Relaxed structures: bilayer CuSe2Cl

The layers stand free in vacuum.

One layer alone (2 Cl, 2 Cu and 4 Se atoms), relaxed in r2SCAN+rVV10:
8
Lattice="4.8129 0.0173 0 0.0275 7.6246 0 0 0 22.68" pbc="T T F"
Cl 4.427 3.959 12.468
Se 1.62 1.207 12.893
Se 2.421 6.696 12.893
Cu 3.206 2.639 13.881
Cu 0.835 5.264 13.877
Se 4.798 1.215 14.872
Se 4.057 6.704 14.872
Cl 2.021 3.952 15.319
